Relaxed surfaces of MoS4B2 (P3m1)

Miller indices refer to the conventional cell with roughly a = 3.1 Å, c = 12.8 Å. A slab's termination, or an adsorbate's site, needn't be the most stable one. Unless it was free, the lattice is the bulk crystal's, which may come from another functional.

A (0001) slab (2 B, 1 Mo and 4 S atoms), relaxed in r2SCAN+rVV10 with the first 3 atoms held:
7
Lattice="3.1069 0 0 -1.5535 2.6907 0 0 0 24.336" pbc="T T F"
S 0 1.794 10.446
S 0 0 13.705
B 0 1.794 14.528
S 0 1.794 7.29
Mo 0 0 8.867
B 0 1.794 16.224
S 1.553 0.897 17.046

A (11-20) slab (16 B, 8 Mo and 32 S atoms), relaxed in r2SCAN+rVV10:
56
Lattice="5.3814 0 0 0 13.0383 0 0 0 25.4543" pbc="T T F"
S 1.77 1.546 7.036
S 1.748 11.472 7.047
Mo 0.113 0.002 7.329
S 0.025 4.891 7.328
S 3.558 8.166 7.332
B 1.568 5.731 7.716
B 2.016 7.323 7.718
Mo 2.732 13.032 8.648
S 4.465 1.591 8.761
S 4.466 11.446 8.758
S 2.727 4.795 8.89
B 4.508 5.676 8.876
B 4.456 7.371 8.878
S 0.855 8.252 8.896
S 1.805 1.527 10.296
S 1.804 11.505 10.298
Mo 5.346 13.036 10.337
S 0.002 4.843 10.436
S 3.581 8.195 10.44
B 1.782 5.662 10.452
B 1.801 7.376 10.454
S 4.488 1.563 11.941
S 4.488 11.471 11.94
Mo 2.69 13.035 11.929
S 2.696 4.838 11.963
B 4.492 5.668 11.963
B 4.474 7.367 11.963
S 0.888 8.197 11.964
S 1.797 1.563 13.513
S 0.005 4.838 13.491
B 1.801 5.668 13.492
B 1.783 7.367 13.491
S 3.579 8.197 13.49
S 1.798 11.471 13.514
Mo 5.38 13.035 13.525
S 2.693 4.843 15.018
B 4.473 5.662 15.002
B 4.492 7.376 15.001
S 0.89 8.195 15.014
Mo 2.656 13.036 15.117
S 4.496 1.527 15.159
S 4.495 11.505 15.157
S 0.037 4.795 16.565
B 1.817 5.676 16.578
B 1.765 7.371 16.576
S 3.546 8.252 16.558
S 1.774 1.591 16.693
S 1.776 11.446 16.697
Mo 0.042 13.032 16.806
B 4.259 5.731 17.738
B 4.707 7.323 17.736
Mo 2.804 0.002 18.126
S 2.715 4.891 18.126
S 0.867 8.166 18.122
S 4.46 1.546 18.419
S 4.439 11.472 18.407

A (0001) slab (2 B, 1 Mo and 4 S atoms), relaxed in r2SCAN+rVV10 with the first 3 atoms held:
7
Lattice="3.1069 0 0 -1.5535 2.6907 0 0 0 24.3587" pbc="T T F"
B 0 1.794 9.809
S 1.553 0.897 10.631
S 0 1.794 13.913
S 0 0 7.29
B 0 1.794 8.112
Mo 0 0 15.49
S 0 1.794 17.069
